Relaxed structures from a DFT study of Ti on W's site beside an adatom of H in free-standing monolayer 2H-WSe2

They can include metastable forms and reference structures, such as a clean host or a free molecule. Learned potentials proposed many of the starting structures, and made any amorphous part.

A slab (HSe72TiW35, net moment 1 μB), relaxed in HSE06:
109
Lattice="19.7233 0 0 -9.8616 17.0809 0 0 0 19" pbc="T T F"
Se 0.019 1.929 7.844
Se 6.576 1.896 7.831
Se 9.859 1.898 7.832
Se 13.135 1.899 7.838
Se 16.393 1.919 7.815
Se 4.929 4.745 7.832
Se 8.215 4.745 7.834
Se 11.5 4.747 7.833
Se -1.65 4.752 7.832
Se 1.645 4.78 7.816
Se 14.784 4.754 7.837
Se -3.289 7.593 7.832
Se -0.002 7.596 7.835
Se 3.29 7.599 7.834
Se 6.573 7.593 7.832
Se 9.859 7.592 7.831
Se 13.146 7.594 7.832
Se -4.926 10.433 7.828
Se -1.639 10.437 7.832
Se 1.646 10.44 7.834
Se 4.929 10.439 7.832
Se 8.215 10.436 7.835
Se 11.507 10.436 7.834
Se -6.567 13.274 7.833
Se -3.279 13.277 7.832
Se 0.006 13.283 7.832
Se 3.289 13.286 7.838
Se 6.571 13.279 7.839
Se 9.862 13.275 7.83
Se -4.898 16.114 7.814
Se -1.634 16.129 7.835
Se 1.646 16.131 7.836
Se 4.925 16.133 7.837
Se 8.198 16.102 7.819
Se 3.279 1.888 7.854
Se -8.198 16.12 7.854
W 9.866 0.002 9.496
W 13.144 0.002 9.501
W 16.414 0.007 9.502
H 18.012 0.992 9.501
W 4.936 2.847 9.494
W 8.216 2.844 9.494
W 1.651 2.924 9.497
W 11.496 2.85 9.497
W 14.769 2.858 9.501
W 18.056 2.869 9.499
W -3.291 5.7 9.497
W 0 5.696 9.497
W 3.286 5.701 9.495
W 6.57 5.696 9.494
W 9.858 5.695 9.494
W 13.141 5.699 9.496
W -4.931 8.54 9.494
W -1.646 8.542 9.495
W 1.644 8.544 9.496
W 4.932 8.544 9.496
W 8.216 8.538 9.495
W 11.502 8.539 9.494
W -6.563 11.377 9.494
W -3.284 11.38 9.493
W 0.003 11.387 9.495
W 3.288 11.386 9.498
W 6.567 11.381 9.498
W 9.861 11.384 9.496
W -4.919 14.232 9.493
W -1.636 14.228 9.494
W 1.644 14.233 9.498
W 4.93 14.237 9.502
W 8.224 14.204 9.5
W 11.506 14.202 9.496
W -6.511 17.037 9.495
Ti 9.832 17.036 9.499
W -3.281 17.078 9.493
Se 3.281 1.888 11.136
Se -8.194 16.119 11.139
Se 0.021 1.929 11.151
Se 6.575 1.896 11.156
Se 9.856 1.899 11.159
Se 13.133 1.901 11.162
Se 16.395 1.92 11.186
Se 4.93 4.745 11.156
Se 8.214 4.745 11.154
Se 11.498 4.749 11.158
Se -1.65 4.753 11.164
Se 1.647 4.781 11.176
Se 14.782 4.757 11.16
Se -3.289 7.596 11.159
Se -0.003 7.597 11.156
Se 3.29 7.599 11.157
Se 6.574 7.592 11.157
Se 9.859 7.592 11.157
Se 13.145 7.596 11.156
Se -4.926 10.433 11.158
Se -1.641 10.438 11.157
Se 1.644 10.439 11.159
Se 4.929 10.436 11.162
Se 8.217 10.434 11.157
Se 11.509 10.435 11.154
Se -6.565 13.273 11.155
Se -3.28 13.277 11.155
Se 0.003 13.282 11.159
Se 3.287 13.284 11.161
Se 6.572 13.276 11.161
Se 9.864 13.273 11.165
Se -4.898 16.114 11.174
Se -1.637 16.129 11.155
Se 1.642 16.13 11.161
Se 4.924 16.134 11.167
Se 8.201 16.102 11.182

A slab (HSe72TiW35, charge +1, net moment 2 μB), relaxed in rev-vdW-DF2:
109
Lattice="19.8263 0 0 -9.9132 17.1701 0 0 0 19" pbc="T T F"
Se 6.608 1.909 7.736
Se 9.913 1.908 7.723
Se 13.22 1.908 7.728
Se 16.533 1.901 7.748
Se -1.652 4.781 7.727
Se 1.658 4.778 7.734
Se 4.958 4.767 7.735
Se 8.262 4.769 7.727
Se 11.566 4.769 7.725
Se 14.871 4.768 7.728
Se -3.304 7.634 7.725
Se 0.002 7.633 7.729
Se 3.307 7.633 7.727
Se 6.61 7.63 7.726
Se 9.914 7.631 7.727
Se 13.218 7.631 7.723
Se -4.956 10.492 7.728
Se -1.652 10.495 7.723
Se 1.651 10.494 7.723
Se 4.956 10.49 7.727
Se 8.264 10.493 7.735
Se 11.564 10.493 7.736
Se 6.605 13.346 7.734
Se -6.607 13.351 7.741
Se -3.308 13.357 7.736
Se -0.001 13.354 7.723
Se 3.304 13.353 7.729
Se -4.953 16.216 7.741
Se -1.651 16.216 7.728
Se 1.65 16.215 7.725
Se 4.947 16.21 7.727
Se 0.005 1.912 7.779
Se 3.299 1.902 7.762
Se 9.916 13.362 7.762
Se -8.252 16.211 7.793
Se 8.259 16.209 7.779
W 6.62 -0.001 9.42
W 9.914 0.002 9.408
W -1.664 2.903 9.429
W 1.668 2.898 9.438
W 4.962 2.865 9.427
W 8.267 2.861 9.411
W 11.564 2.86 9.407
W 14.87 2.862 9.415
W -3.306 5.73 9.411
W 0.001 5.729 9.417
W 3.309 5.733 9.416
W 6.612 5.726 9.412
W 9.915 5.723 9.408
W 13.218 5.726 9.407
W -4.958 8.583 9.408
W -1.653 8.591 9.408
W 1.655 8.59 9.409
W 4.958 8.584 9.41
W 8.261 8.581 9.412
W 11.569 8.58 9.411
W -6.602 11.437 9.42
W -3.301 11.442 9.411
W 0 11.447 9.407
W 3.301 11.442 9.409
W 6.603 11.438 9.416
W 9.913 11.441 9.426
W -4.955 14.307 9.427
W -1.646 14.308 9.411
W 1.647 14.306 9.408
W 4.953 14.305 9.417
W 8.238 14.277 9.438
W 3.298 17.168 9.411
W 6.568 17.16 9.429
W 3.348 0.001 9.45
W -8.24 14.271 9.45
Ti -9.906 17.165 9.465
Se 3.318 1.924 11.121
Se 6.623 1.911 11.101
Se 9.917 1.908 11.094
Se 13.212 1.909 11.093
Se 16.516 1.912 11.102
Se -0.003 1.988 11.118
Se -1.66 4.802 11.11
Se 1.661 4.804 11.113
Se 4.965 4.78 11.1
Se 8.266 4.771 11.092
Se 11.566 4.769 11.089
Se 14.866 4.774 11.093
Se -3.305 7.638 11.092
Se 0 7.642 11.093
Se 3.306 7.641 11.095
Se 6.61 7.631 11.095
Se 9.915 7.626 11.092
Se 13.22 7.628 11.093
Se -4.947 10.483 11.096
Se -1.648 10.493 11.094
Se 1.65 10.495 11.093
Se 4.949 10.487 11.095
Se 8.256 10.481 11.1
Se 11.569 10.479 11.1
Se -6.58 13.318 11.123
Se -3.293 13.348 11.097
Se 3.295 13.349 11.093
Se 6.584 13.33 11.113
Se 9.906 13.335 11.121
Se 0.002 13.351 11.094
Se -4.911 16.21 11.123
Se -1.639 16.213 11.096
Se 1.647 16.214 11.092
Se 4.924 16.207 11.11
Se 8.19 16.179 11.119
Se -8.122 16.136 11.186
H -9.6 16.985 11.277

A slab (HSe72TiW35, net moment 1 μB), relaxed in rev-vdW-DF2:
109
Lattice="19.8263 0 0 -9.9132 17.1701 0 0 0 19" pbc="T T F"
Se 6.61 1.907 7.737
Se 9.913 1.907 7.727
Se 13.222 1.907 7.73
Se -1.65 4.787 7.722
Se 1.658 4.773 7.741
Se 4.957 4.766 7.74
Se 8.262 4.769 7.73
Se 11.568 4.768 7.729
Se 14.873 4.766 7.73
Se -3.303 7.634 7.729
Se 0.002 7.633 7.733
Se 3.307 7.634 7.728
Se 6.611 7.63 7.73
Se 9.914 7.63 7.729
Se 13.218 7.632 7.727
Se -4.956 10.494 7.73
Se -1.652 10.496 7.726
Se 1.652 10.493 7.727
Se 4.955 10.489 7.728
Se 8.265 10.494 7.74
Se 11.566 10.493 7.737
Se 6.609 13.348 7.741
Se -3.308 13.357 7.736
Se -0.003 13.353 7.726
Se 3.304 13.352 7.732
Se -1.653 16.215 7.73
Se 1.65 16.214 7.729
Se 4.942 16.206 7.722
Se 0.004 1.913 7.783
Se 3.303 1.905 7.759
Se 16.541 1.897 7.758
Se -6.614 13.355 7.751
Se 9.915 13.357 7.759
Se -8.255 16.213 7.783
Se -4.96 16.22 7.751
Se 8.259 16.211 7.783
W 6.623 0 9.421
W 9.914 -0.001 9.41
W -1.653 2.921 9.428
W 1.678 2.887 9.44
W 4.965 2.86 9.428
W 8.266 2.863 9.413
W 11.566 2.858 9.409
W 14.871 2.861 9.416
W -3.302 5.727 9.412
W -0.003 5.729 9.418
W 3.307 5.738 9.418
W 6.613 5.724 9.413
W 9.916 5.722 9.41
W 13.221 5.725 9.409
W -4.956 8.585 9.41
W -1.651 8.593 9.41
W 1.656 8.588 9.411
W 4.957 8.585 9.412
W 8.262 8.581 9.413
W 11.567 8.581 9.413
W -6.602 11.435 9.421
W -3.302 11.445 9.413
W 0 11.447 9.409
W 3.303 11.442 9.411
W 6.597 11.437 9.418
W 9.919 11.44 9.428
W -4.949 14.304 9.427
W -1.649 14.307 9.413
W 1.646 14.304 9.41
W 4.95 14.309 9.418
W 8.253 14.274 9.44
W 6.557 17.141 9.428
W 3.302 17.167 9.412
W 3.325 0.009 9.45
W 11.568 14.286 9.45
Ti -9.894 17.158 9.464
Se 3.321 1.927 11.125
Se 6.624 1.91 11.103
Se 9.917 1.907 11.093
Se 13.215 1.908 11.093
Se 16.525 1.906 11.092
Se -0.004 1.987 11.115
Se -1.659 4.807 11.116
Se 1.661 4.799 11.109
Se 4.963 4.778 11.098
Se 8.266 4.771 11.093
Se 11.569 4.768 11.088
Se 14.869 4.771 11.093
Se -3.304 7.637 11.091
Se 0.001 7.642 11.093
Se 3.307 7.642 11.098
Se 6.61 7.63 11.094
Se 9.915 7.626 11.093
Se 13.22 7.629 11.093
Se -4.948 10.484 11.098
Se -1.649 10.495 11.094
Se 1.651 10.494 11.092
Se 4.949 10.486 11.098
Se 8.257 10.483 11.098
Se 11.572 10.478 11.103
Se -6.588 13.324 11.115
Se -3.293 13.348 11.1
Se 3.296 13.349 11.093
Se 6.588 13.333 11.109
Se 9.905 13.33 11.125
Se 0 13.351 11.094
Se -4.92 16.214 11.115
Se -1.64 16.213 11.098
Se 1.648 16.213 11.09
Se 4.921 16.203 11.116
Se 8.19 16.18 11.116
Se -8.132 16.142 11.189
H -9.609 16.996 11.278

A slab (HSe72TiW35, charge -1), relaxed in rev-vdW-DF2:
109
Lattice="19.8263 0 0 -9.9132 17.1701 0 0 0 19" pbc="T T F"
Se 6.604 1.908 7.742
Se 9.913 1.908 7.735
Se 13.222 1.908 7.742
Se -1.653 4.768 7.749
Se 1.653 4.768 7.749
Se 4.953 4.767 7.742
Se 8.259 4.77 7.734
Se 11.566 4.77 7.734
Se 14.873 4.767 7.743
Se -3.303 7.632 7.734
Se 0 7.626 7.741
Se 3.303 7.632 7.734
Se 6.607 7.632 7.733
Se 9.913 7.633 7.732
Se 13.219 7.632 7.733
Se -4.954 10.493 7.73
Se -1.651 10.492 7.731
Se 1.65 10.492 7.731
Se 4.953 10.493 7.73
Se 8.261 10.498 7.735
Se 11.565 10.498 7.735
Se -6.605 13.354 7.738
Se -3.303 13.354 7.734
Se 0 13.353 7.731
Se 3.303 13.354 7.735
Se 6.604 13.354 7.738
Se -4.953 16.217 7.743
Se -1.651 16.215 7.733
Se 1.651 16.215 7.733
Se 4.953 16.217 7.744
Se 0 1.915 7.793
Se 3.296 1.905 7.764
Se 16.53 1.905 7.765
Se 9.913 13.366 7.752
Se -8.258 16.219 7.776
Se 8.257 16.219 7.776
W 3.332 0 9.44
W 16.494 -0.001 9.44
W 4.959 2.864 9.43
W 8.262 2.863 9.416
W 11.563 2.863 9.416
W 14.867 2.864 9.43
W -3.307 5.736 9.423
W 0 5.728 9.43
W 3.306 5.736 9.423
W 6.609 5.726 9.415
W 9.913 5.725 9.412
W 13.216 5.726 9.416
W -4.955 8.588 9.413
W -1.653 8.589 9.416
W 1.653 8.589 9.416
W 4.954 8.588 9.413
W 8.26 8.586 9.412
W 11.566 8.586 9.412
W -6.6 11.442 9.415
W -3.301 11.444 9.413
W 0 11.446 9.412
W 3.3 11.444 9.413
W 6.599 11.442 9.415
W 9.913 11.447 9.419
W -8.245 14.287 9.432
W -4.948 14.304 9.421
W -1.648 14.306 9.413
W 1.648 14.306 9.414
W 4.948 14.304 9.421
W 8.245 14.287 9.432
W -3.294 17.165 9.42
W 0 17.167 9.414
W 3.294 17.165 9.421
Ti 0 -0.001 9.453
W 1.671 2.888 9.45
W 18.155 2.888 9.451
Se 3.323 1.909 11.122
Se 6.618 1.907 11.1
Se 9.913 1.907 11.095
Se 13.208 1.907 11.101
Se 16.503 1.909 11.122
Se -1.667 4.804 11.12
Se 1.666 4.803 11.12
Se 4.963 4.778 11.102
Se 8.263 4.772 11.094
Se 11.563 4.772 11.094
Se 14.863 4.778 11.102
Se -3.307 7.643 11.099
Se 0 7.642 11.1
Se 3.307 7.643 11.099
Se 6.609 7.635 11.093
Se 9.913 7.633 11.092
Se 13.217 7.635 11.093
Se -4.951 10.491 11.095
Se -1.65 10.495 11.095
Se 1.65 10.495 11.095
Se 4.951 10.491 11.096
Se 8.258 10.491 11.094
Se 11.568 10.491 11.094
Se -6.592 13.337 11.106
Se -3.296 13.349 11.096
Se 3.296 13.349 11.097
Se 6.592 13.337 11.106
Se 9.913 13.347 11.107
Se 0 13.351 11.095
Se -8.2 16.177 11.121
Se -4.931 16.208 11.11
Se -1.645 16.211 11.098
Se 1.644 16.211 11.098
Se 4.931 16.208 11.111
Se 8.199 16.176 11.122
Se 0 2.053 11.182
H -0.009 0.343 11.27
